Relaxed crystal structures

Y2CClF (P3m1), relaxed in r2SCAN+rVV10:
{"group": "P3m1", "cell": {"a": 3.663, "c": 7.713}, "sites": [["C", "1a", 0, 0, 0], ["Y", "1b", "1/3", "2/3", 0.1633], ["Cl", "1c", "2/3", "1/3", 0.4029], ["Y", "1c", "2/3", "1/3", 0.8134], ["F", "1b", "1/3", "2/3", 0.695]]}

Y2CClF (R3m), relaxed in r2SCAN+rVV10:
{"group": "R3m", "cell": {"a": 3.644, "c": 23.584}, "sites": [["C", "3a", 0, 0, 0], ["Y", "3a", 0, 0, 0.3877], ["Cl", "3a", 0, 0, 0.799], ["Y", "3a", 0, 0, 0.6063], ["F", "3a", 0, 0, 0.2322]]}

Y2CI2 (P-3c1), relaxed in r2SCAN+rVV10:
{"group": "P-3c1", "cell": {"a": 10.204, "c": 21.407}, "sites": [["C", "2b", 0, 0, 0], ["C", "12g", 0.2862, 0.8573, 0], ["Y", "4d", "1/3", "2/3", 0.0612], ["Y", "12g", 0.1903, 0.2386, 0.0611], ["Y", "12g", 0.4768, 0.0954, 0.0613], ["I", "4d", "2/3", "1/3", 0.1626], ["I", "12g", 0.8105, 0.7612, 0.1611], ["I", "12g", 0.5237, 0.904, 0.1622]]}

Y2CICl (P321), relaxed in r2SCAN+rVV10:
{"group": "P321", "cell": {"a": 10.006, "c": 20.104}, "sites": [["C", "2c", 0, 0, 0.2319], ["C", "6g", 0.2862, 0.8573, 0.2319], ["C", "6g", 0.7139, 0.1428, 0.2319], ["Y", "2d", "1/3", "2/3", 0.2977], ["Y", "6g", 0.1904, 0.2386, 0.2975], ["Y", "6g", 0.4767, 0.0954, 0.2977], ["I", "2d", "2/3", "1/3", 0.4068], ["I", "6g", 0.8104, 0.7613, 0.4054], ["I", "6g", 0.5237, 0.9041, 0.4065], ["Y", "2d", "2/3", "1/3", 0.1656], ["Y", "6g", 0.8098, 0.7615, 0.1658], ["Y", "6g", 0.5233, 0.9046, 0.1656], ["Cl", "2d", "1/3", "2/3", 0.0804], ["Cl", "6g", 0.1894, 0.2389, 0.0818], ["Cl", "6g", 0.4762, 0.096, 0.0807]]}

Y2CClF (P321), relaxed in r2SCAN+rVV10:
{"group": "P321", "cell": {"a": 9.599, "c": 16.781}, "sites": [["C", "2c", 0, 0, 0.2828], ["C", "6g", 0.2864, 0.8578, 0.2836], ["C", "6g", 0.713, 0.1425, 0.2831], ["Y", "2d", "1/3", "2/3", 0.366], ["Y", "6g", 0.1893, 0.2392, 0.3639], ["Y", "6g", 0.4775, 0.096, 0.3646], ["F", "2d", "2/3", "1/3", 0.4342], ["F", "6g", 0.8143, 0.7581, 0.4285], ["F", "6g", 0.5231, 0.9029, 0.4315], ["Y", "2d", "2/3", "1/3", 0.2027], ["Y", "6g", 0.8097, 0.7612, 0.2027], ["Y", "6g", 0.5233, 0.9045, 0.2029], ["Cl", "2d", "1/3", "2/3", 0.0969], ["Cl", "6g", 0.1895, 0.239, 0.0981], ["Cl", "6g", 0.4763, 0.0956, 0.097]]}
